Relaxed structures from a DFT study of an adlayer of atomic N on Ni/Si-terminated NiSi(111)

They can include metastable forms and reference structures, such as a clean host or a free molecule. Learned potentials proposed many of the starting structures, and made any amorphous part.

A slab (NNi42Si48), relaxed in rev-vdW-DF2 with the first 51 atoms held:
91
Lattice="12.2077 0 0 -3.6401 9.4845 0 0 0 22.5" pbc="T T F"
Si 10.925 0.632 6
Si 5.643 3.794 6
Si 0.36 6.955 6
Ni 10.224 2.833 6.214
Ni 4.942 5.995 6.214
Ni -0.341 9.156 6.214
Si 5.426 0.475 6.349
Si 0.144 3.637 6.349
Si 7.069 6.798 6.349
Si 1.746 1.488 6.425
Si 8.671 4.65 6.425
Si 3.389 7.811 6.425
Ni 3.874 2.291 6.56
Ni -1.409 5.453 6.56
Ni 5.516 8.614 6.56
Si 8.455 1.331 6.774
Si 3.172 4.492 6.774
Si -2.11 7.654 6.774
Ni 6.365 2.25 7.511
Ni 1.083 5.412 7.511
Ni 8.008 8.573 7.511
Ni -0.119 1.743 7.78
Ni 6.806 4.905 7.78
Ni 1.523 8.066 7.78
Si 9.998 2.662 8.517
Si 4.716 5.824 8.517
Si -0.567 8.985 8.517
Ni 2.372 1.702 8.731
Ni 9.297 4.863 8.731
Ni 4.015 8.025 8.731
Si 6.102 0.357 8.942
Si 4.499 2.505 8.866
Si 0.82 3.518 8.942
Si -0.783 5.667 8.866
Si 7.745 6.68 8.942
Si 6.142 8.828 8.866
Ni 8.229 1.16 9.077
Ni 2.947 4.321 9.077
Ni -2.336 7.483 9.077
Si 0.603 0.2 9.291
Si 7.528 3.361 9.291
Si 2.246 6.522 9.291
Ni 10.721 1.119 10.028
Ni 5.438 4.28 10.028
Ni 0.156 7.441 10.028
Ni 4.236 0.612 10.297
Ni -1.046 3.773 10.297
Ni 5.879 6.934 10.297
Si 2.147 1.531 11.033
Si 9.072 4.692 11.033
Si 3.789 7.854 11.033
Ni 6.717 0.55 11.227
Ni 1.44 3.728 11.243
Ni 8.354 6.869 11.243
Si 8.835 1.3 11.389
Si 3.58 4.494 11.418
Si -1.712 7.628 11.418
Si 5.188 2.361 11.479
Si -0.093 5.531 11.498
Si 6.817 8.682 11.476
Ni 0.407 0.001 11.596
Ni 7.306 3.164 11.576
Ni 2.031 6.321 11.587
Si -0.287 2.224 11.782
Si 6.571 5.389 11.789
Si 1.355 8.543 11.791
Ni 9.742 3.102 12.396
Ni -0.747 9.409 12.499
Ni 4.455 6.295 12.569
Ni 3.334 2.562 12.839
Ni -1.978 5.689 12.838
Ni 4.979 8.997 12.934
Si 8.193 6.478 13.632
Si 6.594 0.269 13.677
Ni 5.757 2.493 13.738
Si 1.367 3.462 13.683
Ni 7.458 8.741 13.699
Ni 0.363 5.544 13.822
Si 9.853 1.206 13.925
Ni -0.115 1.689 13.936
Si 7.778 3.43 13.921
Si 4.172 4.353 14.038
Ni 6.318 5.073 13.999
Si 2.509 6.235 13.978
Si -0.992 7.454 14
Ni 1.185 8.11 13.97
Si -2.59 9.217 14.003
Si 4.239 0.836 14.218
Si -1.219 3.791 14.177
Si 5.828 7.259 14.242
N 9.356 2.852 14.516

A slab (N4Ni42Si48), relaxed in rev-vdW-DF2 with the first 51 atoms held:
94
Lattice="12.2077 0 0 -3.6401 9.4845 0 0 0 22.5" pbc="T T F"
Si 10.925 0.632 6
Si 5.643 3.794 6
Si 0.36 6.955 6
Ni 10.224 2.833 6.214
Ni 4.942 5.995 6.214
Ni -0.341 9.156 6.214
Si 5.426 0.475 6.349
Si 0.144 3.637 6.349
Si 7.069 6.798 6.349
Si 1.746 1.488 6.425
Si 8.671 4.65 6.425
Si 3.389 7.811 6.425
Ni 3.874 2.291 6.56
Ni -1.409 5.453 6.56
Ni 5.516 8.614 6.56
Si 8.455 1.331 6.774
Si 3.172 4.492 6.774
Si -2.11 7.654 6.774
Ni 6.365 2.25 7.511
Ni 1.083 5.412 7.511
Ni 8.008 8.573 7.511
Ni -0.119 1.743 7.78
Ni 6.806 4.905 7.78
Ni 1.523 8.066 7.78
Si 9.998 2.662 8.517
Si 4.716 5.824 8.517
Si -0.567 8.985 8.517
Ni 2.372 1.702 8.731
Ni 9.297 4.863 8.731
Ni 4.015 8.025 8.731
Si 6.102 0.357 8.942
Si 4.499 2.505 8.866
Si 0.82 3.518 8.942
Si -0.783 5.667 8.866
Si 7.745 6.68 8.942
Si 6.142 8.828 8.866
Ni 8.229 1.16 9.077
Ni 2.947 4.321 9.077
Ni -2.336 7.483 9.077
Si 0.603 0.2 9.291
Si 7.528 3.361 9.291
Si 2.246 6.522 9.291
Ni 10.721 1.119 10.028
Ni 5.438 4.28 10.028
Ni 0.156 7.441 10.028
Ni 4.236 0.612 10.297
Ni -1.046 3.773 10.297
Ni 5.879 6.934 10.297
Si 2.147 1.531 11.033
Si 9.072 4.692 11.033
Si 3.789 7.854 11.033
Ni 6.709 0.532 11.249
Si -0.073 5.556 11.314
Si 8.834 1.294 11.411
Ni 1.404 3.732 11.426
Si 3.584 4.498 11.427
Ni 8.329 6.878 11.363
Si -1.713 7.658 11.414
Si 5.166 2.349 11.495
Si 6.807 8.688 11.479
Ni 7.296 3.14 11.587
Ni 2.09 6.314 11.566
Ni -3.228 9.483 11.592
Si -0.349 2.188 11.803
Si 6.585 5.368 11.789
Si 1.348 8.53 11.835
Ni 9.767 3.111 12.4
Ni -0.732 9.439 12.445
Ni -1.931 5.708 12.638
Ni 4.516 6.315 12.618
Ni 3.269 2.541 12.836
Ni 5.044 9.018 13.004
Ni 0.455 5.798 13.418
Si 6.583 0.254 13.702
Ni 7.567 8.629 13.687
Ni 5.709 2.455 13.78
Si 10.027 1.234 13.85
Si 7.76 3.304 13.928
Si 8.268 6.348 13.901
Si -2.457 9.061 13.938
Ni 0.076 1.605 13.962
Si 1.558 3.794 13.986
Si 4.267 4.279 14.021
Ni 6.383 5.035 14.016
Si 2.597 6.422 13.994
Ni 1.089 8.147 14.051
Si 4.15 0.836 14.229
Si -1.552 4.177 14.336
Si 5.841 7.239 14.321
Si -1.088 7.157 14.389
N 9.412 2.864 14.49
N 0 3.543 14.728
N 9.867 5.806 14.708
N 2.784 4.82 14.831

A slab (N4Ni42Si48), relaxed in rev-vdW-DF2 with the first 51 atoms held:
94
Lattice="12.2077 0 0 -3.6401 9.4845 0 0 0 22.5" pbc="T T F"
Si 10.925 0.632 6
Si 5.643 3.794 6
Si 0.36 6.955 6
Ni 10.224 2.833 6.214
Ni 4.942 5.995 6.214
Ni -0.341 9.156 6.214
Si 5.426 0.475 6.349
Si 0.144 3.637 6.349
Si 7.069 6.798 6.349
Si 1.746 1.488 6.425
Si 8.671 4.65 6.425
Si 3.389 7.811 6.425
Ni 3.874 2.291 6.56
Ni -1.409 5.453 6.56
Ni 5.516 8.614 6.56
Si 8.455 1.331 6.774
Si 3.172 4.492 6.774
Si -2.11 7.654 6.774
Ni 6.365 2.25 7.511
Ni 1.083 5.412 7.511
Ni 8.008 8.573 7.511
Ni -0.119 1.743 7.78
Ni 6.806 4.905 7.78
Ni 1.523 8.066 7.78
Si 9.998 2.662 8.517
Si 4.716 5.824 8.517
Si -0.567 8.985 8.517
Ni 2.372 1.702 8.731
Ni 9.297 4.863 8.731
Ni 4.015 8.025 8.731
Si 6.102 0.357 8.942
Si 4.499 2.505 8.866
Si 0.82 3.518 8.942
Si -0.783 5.667 8.866
Si 7.745 6.68 8.942
Si 6.142 8.828 8.866
Ni 8.229 1.16 9.077
Ni 2.947 4.321 9.077
Ni -2.336 7.483 9.077
Si 0.603 0.2 9.291
Si 7.528 3.361 9.291
Si 2.246 6.522 9.291
Ni 10.721 1.119 10.028
Ni 5.438 4.28 10.028
Ni 0.156 7.441 10.028
Ni 4.236 0.612 10.297
Ni -1.046 3.773 10.297
Ni 5.879 6.934 10.297
Si 2.147 1.531 11.033
Si 9.072 4.692 11.033
Si 3.789 7.854 11.033
Ni 1.453 3.724 11.207
Ni 6.707 0.593 11.274
Ni 8.341 6.871 11.258
Si 8.838 1.338 11.38
Si 5.188 2.39 11.443
Si 3.59 4.512 11.418
Si -0.039 5.529 11.43
Si -1.718 7.682 11.419
Si 6.837 8.687 11.373
Ni 7.344 3.221 11.642
Ni 2.052 6.345 11.618
Ni -3.231 9.469 11.59
Si -0.254 2.219 11.817
Si 6.578 5.394 11.797
Si 1.338 8.563 11.803
Ni 9.836 3.069 12.461
Ni 4.448 6.303 12.624
Ni -1.925 5.692 12.663
Ni -0.811 9.476 12.661
Ni 3.269 2.615 12.792
Ni 4.892 8.975 12.778
Ni 7.28 9.212 13.477
Ni 5.7 2.708 13.618
Si 1.299 3.477 13.634
Ni 0.422 5.659 13.727
Si 6.836 0.65 13.858
Si 6.049 7.381 13.886
Si -0.924 7.487 13.906
Si 9.493 1.322 14.015
Ni 6.253 5.021 13.973
Si 2.539 6.376 14.001
Ni 1.216 8.27 14.029
Si -2.76 9.482 14.009
Si 4.334 0.995 14.137
Ni -0.521 2.022 14.069
Si 7.974 3.529 14.061
Si 4.079 4.378 14.062
Si -1.251 4.171 14.285
N 9.291 4.791 14.725
Si 8.735 6.447 14.714
N 7.987 1.856 14.778
N -2.429 7.813 14.823
N 7.087 6.558 14.969

A slab (N4Ni42Si48), relaxed in rev-vdW-DF2 with the first 51 atoms held:
94
Lattice="12.2077 0 0 -3.6401 9.4845 0 0 0 22.5" pbc="T T F"
Si 10.925 0.632 6
Si 5.643 3.794 6
Si 0.36 6.955 6
Ni 10.224 2.833 6.214
Ni 4.942 5.995 6.214
Ni -0.341 9.156 6.214
Si 5.426 0.475 6.349
Si 0.144 3.637 6.349
Si 7.069 6.798 6.349
Si 1.746 1.488 6.425
Si 8.671 4.65 6.425
Si 3.389 7.811 6.425
Ni 3.874 2.291 6.56
Ni -1.409 5.453 6.56
Ni 5.516 8.614 6.56
Si 8.455 1.331 6.774
Si 3.172 4.492 6.774
Si -2.11 7.654 6.774
Ni 6.365 2.25 7.511
Ni 1.083 5.412 7.511
Ni 8.008 8.573 7.511
Ni -0.119 1.743 7.78
Ni 6.806 4.905 7.78
Ni 1.523 8.066 7.78
Si 9.998 2.662 8.517
Si 4.716 5.824 8.517
Si -0.567 8.985 8.517
Ni 2.372 1.702 8.731
Ni 9.297 4.863 8.731
Ni 4.015 8.025 8.731
Si 6.102 0.357 8.942
Si 4.499 2.505 8.866
Si 0.82 3.518 8.942
Si -0.783 5.667 8.866
Si 7.745 6.68 8.942
Si 6.142 8.828 8.866
Ni 8.229 1.16 9.077
Ni 2.947 4.321 9.077
Ni -2.336 7.483 9.077
Si 0.603 0.2 9.291
Si 7.528 3.361 9.291
Si 2.246 6.522 9.291
Ni 10.721 1.119 10.028
Ni 5.438 4.28 10.028
Ni 0.156 7.441 10.028
Ni 4.236 0.612 10.297
Ni -1.046 3.773 10.297
Ni 5.879 6.934 10.297
Si 2.147 1.531 11.033
Si 9.072 4.692 11.033
Si 3.789 7.854 11.033
Ni 6.705 0.542 11.222
Si -0.056 5.545 11.335
Si 8.816 1.324 11.37
Ni 1.443 3.741 11.389
Si 3.605 4.512 11.425
Ni 8.358 6.893 11.353
Si -1.698 7.654 11.418
Si 6.784 8.7 11.419
Si 5.195 2.364 11.492
Ni 7.313 3.181 11.594
Ni 2.079 6.33 11.59
Ni -3.235 9.481 11.589
Si -0.307 2.19 11.76
Si 6.59 5.392 11.798
Si 1.314 8.555 11.818
Ni 9.789 3.088 12.373
Ni 4.503 6.332 12.618
Ni -1.92 5.621 12.701
Ni -0.844 9.402 12.673
Ni 3.32 2.561 12.819
Ni 4.914 9.036 12.89
Ni 0.458 5.724 13.479
Ni 7.374 8.852 13.575
Si 6.542 0.309 13.68
Ni 5.766 2.536 13.778
Si 8.375 6.617 13.814
Si 9.8 1.242 13.87
Ni -0.16 1.623 13.933
Si 7.808 3.437 13.929
Si 1.698 3.741 14.001
Si 4.331 4.339 14.021
Si 2.577 6.449 14.006
Si -0.986 7.327 13.996
Ni 1.106 8.217 14.025
Ni 6.443 5.162 14.052
Si -2.677 9.226 14.125
Si -1.366 4.027 14.212
Si 5.883 7.329 14.21
Si 4.187 0.944 14.283
N 9.402 2.888 14.535
N 0.155 3.394 14.731
N 2.842 4.858 14.84
N -2.552 7.574 14.787

A slab (N4Ni42Si48), relaxed in rev-vdW-DF2 with the first 51 atoms held:
94
Lattice="12.2077 0 0 -3.6401 9.4845 0 0 0 22.5" pbc="T T F"
Si 10.925 0.632 6
Si 5.643 3.794 6
Si 0.36 6.955 6
Ni 10.224 2.833 6.214
Ni 4.942 5.995 6.214
Ni -0.341 9.156 6.214
Si 5.426 0.475 6.349
Si 0.144 3.637 6.349
Si 7.069 6.798 6.349
Si 1.746 1.488 6.425
Si 8.671 4.65 6.425
Si 3.389 7.811 6.425
Ni 3.874 2.291 6.56
Ni -1.409 5.453 6.56
Ni 5.516 8.614 6.56
Si 8.455 1.331 6.774
Si 3.172 4.492 6.774
Si -2.11 7.654 6.774
Ni 6.365 2.25 7.511
Ni 1.083 5.412 7.511
Ni 8.008 8.573 7.511
Ni -0.119 1.743 7.78
Ni 6.806 4.905 7.78
Ni 1.523 8.066 7.78
Si 9.998 2.662 8.517
Si 4.716 5.824 8.517
Si -0.567 8.985 8.517
Ni 2.372 1.702 8.731
Ni 9.297 4.863 8.731
Ni 4.015 8.025 8.731
Si 6.102 0.357 8.942
Si 4.499 2.505 8.866
Si 0.82 3.518 8.942
Si -0.783 5.667 8.866
Si 7.745 6.68 8.942
Si 6.142 8.828 8.866
Ni 8.229 1.16 9.077
Ni 2.947 4.321 9.077
Ni -2.336 7.483 9.077
Si 0.603 0.2 9.291
Si 7.528 3.361 9.291
Si 2.246 6.522 9.291
Ni 10.721 1.119 10.028
Ni 5.438 4.28 10.028
Ni 0.156 7.441 10.028
Ni 4.236 0.612 10.297
Ni -1.046 3.773 10.297
Ni 5.879 6.934 10.297
Si 2.147 1.531 11.033
Si 9.072 4.692 11.033
Si 3.789 7.854 11.033
Ni 1.441 3.751 11.279
Ni 8.384 6.896 11.311
Si 6.882 8.7 11.345
Ni 6.672 0.557 11.435
Si 8.834 1.325 11.407
Si 5.163 2.393 11.432
Si 3.588 4.512 11.408
Si -0.028 5.557 11.368
Si -1.685 7.653 11.415
Ni 0.426 0.001 11.607
Ni 7.332 3.162 11.615
Ni 2.091 6.357 11.622
Si -0.251 2.216 11.774
Si 6.653 5.367 11.756
Si 1.259 8.544 11.826
Ni 4.583 6.279 12.497
Ni 9.774 3.057 12.615
Ni -0.848 9.444 12.633
Ni -1.9 5.633 12.689
Ni 4.999 8.798 12.656
Ni 3.281 2.654 12.806
Ni 7.35 8.807 13.528
Ni 5.694 2.544 13.638
Ni 0.521 5.789 13.573
Si 8.445 6.657 13.812
Si 9.564 1.021 13.943
Ni -0.56 1.718 13.934
Si -0.664 3.939 13.871
Si 6.802 0.406 14.003
Si 7.892 3.065 14.018
Si 4.434 4.434 13.964
Ni 6.642 4.975 13.987
Si 2.728 6.679 13.99
Si -1.075 7.364 13.98
Si 4.202 1 14.13
Si 1.867 3.944 14.072
Si 5.992 7.154 14.133
Ni 0.929 8.269 14.06
Si -2.734 9.465 14.066
N 2.829 8.3 14.62
N 8.076 1.43 14.79
N 3.034 5.114 14.838
N -2.609 7.778 14.751

A slab (N6Ni42Si48), relaxed in rev-vdW-DF2 with the first 51 atoms held:
96
Lattice="12.2077 0 0 -3.6401 9.4845 0 0 0 22.5" pbc="T T F"
Si 10.925 0.632 6
Si 5.643 3.794 6
Si 0.36 6.955 6
Ni 10.224 2.833 6.214
Ni 4.942 5.995 6.214
Ni -0.341 9.156 6.214
Si 5.426 0.475 6.349
Si 0.144 3.637 6.349
Si 7.069 6.798 6.349
Si 1.746 1.488 6.425
Si 8.671 4.65 6.425
Si 3.389 7.811 6.425
Ni 3.874 2.291 6.56
Ni -1.409 5.453 6.56
Ni 5.516 8.614 6.56
Si 8.455 1.331 6.774
Si 3.172 4.492 6.774
Si -2.11 7.654 6.774
Ni 6.365 2.25 7.511
Ni 1.083 5.412 7.511
Ni 8.008 8.573 7.511
Ni -0.119 1.743 7.78
Ni 6.806 4.905 7.78
Ni 1.523 8.066 7.78
Si 9.998 2.662 8.517
Si 4.716 5.824 8.517
Si -0.567 8.985 8.517
Ni 2.372 1.702 8.731
Ni 9.297 4.863 8.731
Ni 4.015 8.025 8.731
Si 6.102 0.357 8.942
Si 4.499 2.505 8.866
Si 0.82 3.518 8.942
Si -0.783 5.667 8.866
Si 7.745 6.68 8.942
Si 6.142 8.828 8.866
Ni 8.229 1.16 9.077
Ni 2.947 4.321 9.077
Ni -2.336 7.483 9.077
Si 0.603 0.2 9.291
Si 7.528 3.361 9.291
Si 2.246 6.522 9.291
Ni 10.721 1.119 10.028
Ni 5.438 4.28 10.028
Ni 0.156 7.441 10.028
Ni 4.236 0.612 10.297
Ni -1.046 3.773 10.297
Ni 5.879 6.934 10.297
Si 2.147 1.531 11.033
Si 9.072 4.692 11.033
Si 3.789 7.854 11.033
Ni 8.322 6.873 11.249
Ni 6.719 0.581 11.342
Si 5.262 2.39 11.328
Ni 1.446 3.741 11.34
Si 8.871 1.344 11.393
Si 3.592 4.536 11.405
Si -0.091 5.531 11.372
Si -1.742 7.676 11.402
Si 6.832 8.699 11.408
Ni 7.395 3.216 11.63
Ni 2.041 6.335 11.63
Ni -3.215 9.471 11.6
Si -0.252 2.195 11.81
Si 6.578 5.392 11.804
Si 1.332 8.527 11.774
Ni 9.894 3.091 12.453
Ni 3.38 2.527 12.66
Ni -2.014 5.717 12.678
Ni 4.426 6.31 12.705
Ni -0.765 9.448 12.657
Ni 4.914 9.036 12.829
Ni 5.788 2.733 13.474
Ni 7.322 9.25 13.513
Ni 0.338 5.702 13.564
Si 1.441 3.548 13.809
Si -0.973 7.49 13.857
Si 0.925 0.047 14.021
Si 4.425 0.986 13.979
Si 4.218 4.26 13.968
Ni 6.287 5.069 14.012
Si 5.981 7.45 13.957
Ni 1.192 8.048 14.018
Si 7.08 0.753 14.069
Si 9.625 1.415 14.063
Ni -0.391 2.077 14.109
Si 8.021 3.605 14.066
Si 2.49 6.208 14.058
Si -1.196 4.212 14.28
Si 8.766 6.515 14.597
N 9.339 4.853 14.673
N 2.668 4.546 14.765
N -2.401 7.874 14.848
N 5.653 0.124 14.85
N 8.143 1.993 14.865
N 7.123 6.618 14.917

A slab (N6Ni42Si48), relaxed in rev-vdW-DF2 with the first 51 atoms held:
96
Lattice="12.2077 0 0 -3.6401 9.4845 0 0 0 22.5" pbc="T T F"
Si 10.925 0.632 6
Si 5.643 3.794 6
Si 0.36 6.955 6
Ni 10.224 2.833 6.214
Ni 4.942 5.995 6.214
Ni -0.341 9.156 6.214
Si 5.426 0.475 6.349
Si 0.144 3.637 6.349
Si 7.069 6.798 6.349
Si 1.746 1.488 6.425
Si 8.671 4.65 6.425
Si 3.389 7.811 6.425
Ni 3.874 2.291 6.56
Ni -1.409 5.453 6.56
Ni 5.516 8.614 6.56
Si 8.455 1.331 6.774
Si 3.172 4.492 6.774
Si -2.11 7.654 6.774
Ni 6.365 2.25 7.511
Ni 1.083 5.412 7.511
Ni 8.008 8.573 7.511
Ni -0.119 1.743 7.78
Ni 6.806 4.905 7.78
Ni 1.523 8.066 7.78
Si 9.998 2.662 8.517
Si 4.716 5.824 8.517
Si -0.567 8.985 8.517
Ni 2.372 1.702 8.731
Ni 9.297 4.863 8.731
Ni 4.015 8.025 8.731
Si 6.102 0.357 8.942
Si 4.499 2.505 8.866
Si 0.82 3.518 8.942
Si -0.783 5.667 8.866
Si 7.745 6.68 8.942
Si 6.142 8.828 8.866
Ni 8.229 1.16 9.077
Ni 2.947 4.321 9.077
Ni -2.336 7.483 9.077
Si 0.603 0.2 9.291
Si 7.528 3.361 9.291
Si 2.246 6.522 9.291
Ni 10.721 1.119 10.028
Ni 5.438 4.28 10.028
Ni 0.156 7.441 10.028
Ni 4.236 0.612 10.297
Ni -1.046 3.773 10.297
Ni 5.879 6.934 10.297
Si 2.147 1.531 11.033
Si 9.072 4.692 11.033
Si 3.789 7.854 11.033
Ni 8.361 6.879 11.204
Ni 6.679 0.539 11.318
Ni 1.445 3.723 11.314
Si 0.038 5.535 11.321
Si 8.837 1.347 11.404
Si 3.602 4.483 11.414
Si -1.724 7.699 11.372
Si 6.848 8.683 11.359
Si 5.196 2.375 11.522
Ni 2.125 6.339 11.639
Ni -3.235 9.456 11.592
Ni 7.352 3.193 11.657
Si 6.67 5.38 11.731
Si -0.277 2.183 11.809
Si 1.265 8.548 11.796
Ni 9.867 3.09 12.486
Ni -1.836 5.691 12.523
Ni 4.594 6.279 12.558
Ni -0.88 9.458 12.669
Ni 3.268 2.602 12.841
Ni 4.915 8.993 12.768
Ni 0.476 5.791 13.518
Ni 7.219 9.284 13.466
Si 6.611 0.187 13.829
Ni 5.864 2.419 13.785
Si 6.218 7.308 13.827
Si -1.024 7.419 13.843
Ni 6.466 4.869 13.897
Si 4.342 4.309 13.96
Si 2.693 6.553 14.003
Ni 0.953 8.31 14.015
Si -2.835 9.383 14.048
Si 9.378 1.387 14.062
Ni -0.537 1.953 14.077
Si 1.801 3.791 14.134
Si 8.194 3.469 14.188
Si -1.257 4.264 14.185
Si 4.146 1.041 14.262
N 2.766 8.156 14.693
N 0.238 3.658 14.836
N 2.936 4.989 14.846
N -2.474 7.715 14.817
Si 8.779 6.301 14.932
N 9.423 4.706 15.027
N 7.123 6.41 14.973

A slab (N6Ni42Si48), relaxed in rev-vdW-DF2 with the first 51 atoms held:
96
Lattice="12.2077 0 0 -3.6401 9.4845 0 0 0 22.5" pbc="T T F"
Si 10.925 0.632 6
Si 5.643 3.794 6
Si 0.36 6.955 6
Ni 10.224 2.833 6.214
Ni 4.942 5.995 6.214
Ni -0.341 9.156 6.214
Si 5.426 0.475 6.349
Si 0.144 3.637 6.349
Si 7.069 6.798 6.349
Si 1.746 1.488 6.425
Si 8.671 4.65 6.425
Si 3.389 7.811 6.425
Ni 3.874 2.291 6.56
Ni -1.409 5.453 6.56
Ni 5.516 8.614 6.56
Si 8.455 1.331 6.774
Si 3.172 4.492 6.774
Si -2.11 7.654 6.774
Ni 6.365 2.25 7.511
Ni 1.083 5.412 7.511
Ni 8.008 8.573 7.511
Ni -0.119 1.743 7.78
Ni 6.806 4.905 7.78
Ni 1.523 8.066 7.78
Si 9.998 2.662 8.517
Si 4.716 5.824 8.517
Si -0.567 8.985 8.517
Ni 2.372 1.702 8.731
Ni 9.297 4.863 8.731
Ni 4.015 8.025 8.731
Si 6.102 0.357 8.942
Si 4.499 2.505 8.866
Si 0.82 3.518 8.942
Si -0.783 5.667 8.866
Si 7.745 6.68 8.942
Si 6.142 8.828 8.866
Ni 8.229 1.16 9.077
Ni 2.947 4.321 9.077
Ni -2.336 7.483 9.077
Si 0.603 0.2 9.291
Si 7.528 3.361 9.291
Si 2.246 6.522 9.291
Ni 10.721 1.119 10.028
Ni 5.438 4.28 10.028
Ni 0.156 7.441 10.028
Ni 4.236 0.612 10.297
Ni -1.046 3.773 10.297
Ni 5.879 6.934 10.297
Si 2.147 1.531 11.033
Si 9.072 4.692 11.033
Si 3.789 7.854 11.033
Ni 6.674 0.537 11.283
Ni 1.419 3.738 11.328
Si -0.05 5.551 11.341
Ni 8.379 6.903 11.293
Si 8.813 1.355 11.396
Si 5.179 2.391 11.442
Si 3.593 4.538 11.374
Si -1.696 7.691 11.393
Si 6.846 8.7 11.356
Ni 0.405 0.019 11.602
Ni 7.33 3.169 11.633
Ni 2.09 6.357 11.604
Si -0.337 2.199 11.785
Si 6.654 5.378 11.775
Si 1.267 8.547 11.829
Ni 4.559 6.295 12.522
Ni 3.226 2.699 12.743
Ni 9.769 3.106 12.67
Ni -1.925 5.739 12.694
Ni 4.944 8.879 12.677
Ni -0.874 9.453 12.661
Ni 0.493 6.007 13.475
Ni 7.302 8.9 13.539
Ni 5.612 2.714 13.632
Si 8.399 6.747 13.829
Si 9.541 1.117 13.9
Ni -0.515 1.765 14.034
Si 1.751 3.913 13.983
Si -0.956 4.207 14.011
Si 4.355 4.478 13.993
Ni 6.56 5.08 14.014
Si 2.7 6.591 13.991
Si -1.062 7.497 14
Si 7.785 3.076 14.075
Si 5.934 7.263 14.139
Ni 0.997 8.459 14.121
Si -2.804 9.437 14.08
Si 6.952 0.171 14.3
Si 3.72 1.236 14.362
N 5.394 0.92 14.476
N 8.097 1.449 14.844
N 0.325 3.349 14.787
N 2.874 5.02 14.83
N -2.599 7.791 14.802
N 2.817 8.072 14.833

A slab (N6Ni42Si48), relaxed in rev-vdW-DF2 with the first 51 atoms held:
96
Lattice="12.2077 0 0 -3.6401 9.4845 0 0 0 22.5" pbc="T T F"
Si 10.925 0.632 6
Si 5.643 3.794 6
Si 0.36 6.955 6
Ni 10.224 2.833 6.214
Ni 4.942 5.995 6.214
Ni -0.341 9.156 6.214
Si 5.426 0.475 6.349
Si 0.144 3.637 6.349
Si 7.069 6.798 6.349
Si 1.746 1.488 6.425
Si 8.671 4.65 6.425
Si 3.389 7.811 6.425
Ni 3.874 2.291 6.56
Ni -1.409 5.453 6.56
Ni 5.516 8.614 6.56
Si 8.455 1.331 6.774
Si 3.172 4.492 6.774
Si -2.11 7.654 6.774
Ni 6.365 2.25 7.511
Ni 1.083 5.412 7.511
Ni 8.008 8.573 7.511
Ni -0.119 1.743 7.78
Ni 6.806 4.905 7.78
Ni 1.523 8.066 7.78
Si 9.998 2.662 8.517
Si 4.716 5.824 8.517
Si -0.567 8.985 8.517
Ni 2.372 1.702 8.731
Ni 9.297 4.863 8.731
Ni 4.015 8.025 8.731
Si 6.102 0.357 8.942
Si 4.499 2.505 8.866
Si 0.82 3.518 8.942
Si -0.783 5.667 8.866
Si 7.745 6.68 8.942
Si 6.142 8.828 8.866
Ni 8.229 1.16 9.077
Ni 2.947 4.321 9.077
Ni -2.336 7.483 9.077
Si 0.603 0.2 9.291
Si 7.528 3.361 9.291
Si 2.246 6.522 9.291
Ni 10.721 1.119 10.028
Ni 5.438 4.28 10.028
Ni 0.156 7.441 10.028
Ni 4.236 0.612 10.297
Ni -1.046 3.773 10.297
Ni 5.879 6.934 10.297
Si 2.147 1.531 11.033
Si 9.072 4.692 11.033
Si 3.789 7.854 11.033
Ni 1.402 3.738 11.347
Si 6.908 8.691 11.286
Si 8.849 1.353 11.403
Si 5.146 2.383 11.417
Si 3.566 4.497 11.384
Si -0.081 5.554 11.37
Ni 8.379 6.892 11.377
Si -1.671 7.667 11.418
Ni 6.686 0.56 11.461
Ni 7.332 3.158 11.62
Ni 2.093 6.351 11.595
Ni -3.186 9.477 11.569
Si 6.648 5.343 11.745
Si -0.318 2.189 11.787
Si 1.28 8.542 11.82
Ni 4.581 6.25 12.52
Ni 5.06 8.817 12.629
Ni -0.811 9.469 12.597
Ni 9.774 3.098 12.68
Ni 3.239 2.63 12.803
Ni -1.96 5.769 12.796
Ni 7.418 8.935 13.436
Ni 0.523 5.915 13.484
Ni 5.666 2.458 13.605
Si 9.599 1.059 13.925
Si 4.318 4.349 13.92
Si 0.97 0.112 14.016
Si 6.81 0.361 13.982
Si 7.832 2.978 14.038
Si -0.942 4.2 14.016
Ni 6.513 4.772 13.966
Si 2.72 6.656 13.972
Si 8.681 6.901 14.043
Si 6.05 7.198 13.97
Ni -0.506 1.815 14.053
Si 1.799 3.874 14.063
Si -0.996 7.486 14.059
Ni 0.989 8.33 14.066
Si 4.127 1.022 14.229
N 2.882 8.261 14.622
N 8.101 1.363 14.791
N 2.923 5.069 14.807
N 7.26 6.32 14.848
N 0.331 3.39 14.858
N -2.445 8.044 14.898
